Computed properties of Pb3HgVP4 (P-43m)

The formula and the starting structure were drawn at random, so another structure may well be more stable.

Structure relaxed by PBEsol in our DFT code. Relaxed separately: the machine-learned potential PET-MAD-S 1.6.

Computing times, on virtual CPUs of a shared Intel Xeon (Granite Rapids) server
Method | k-points | One run
PBEsol (our DFT code) | 5×5×5 | 60 s on 1 CPU
SCAN (VASP) | 5×5×5 | not given
PET-MAD-S 1.6 | n/a | under 1 s on 1 CPU
One run is the wall time to compute the 9-atom cell from scratch, at fixed geometry with those k-points, plus any analysis of its bands, orbitals and charges, which differs between methods.

The density of states is a broadened average over interpolated bands, and can be 20% or more from the value at the Fermi level itself. PBEsol: This metal's shear constants change too much with the k-mesh or smearing to give. The formation energy's elemental references include orthorhombic P. The k-mesh alone can make changes of about 3% in the density of states, so its trend here is hardly resolved.

The crystal is cubic, P-43m (No. 215), with a = 6.214 Å. Its sites are P 4e (0.208, 0.208, 0.208); V 1a (0, 0, 0); Hg 1b (1/2, 1/2, 1/2); Pb 3c (0, 1/2, 1/2).

At 0 K, PBEsol finds it unstable against strain, though PBEsol in the program VASP finds no imaginary vibration at the zone centre. In PBEsol it is unstable against its elements.

Property | PBEsol | PET-MAD-S 1.6
Formation energy (eV/atom) | 0.210 | 0.165
Volume per atom (Å³) | 26.66 | 27.33
Density of states at E_F (states/eV per atom) | 0.47 | n/a

It has no band gap in PBEsol, and the states at the Fermi level are mainly P p and V d. With 7×7×7 k-points in place of 5×5×5, PBEsol gives a density of states at E_F of 0.42 states/eV per atom.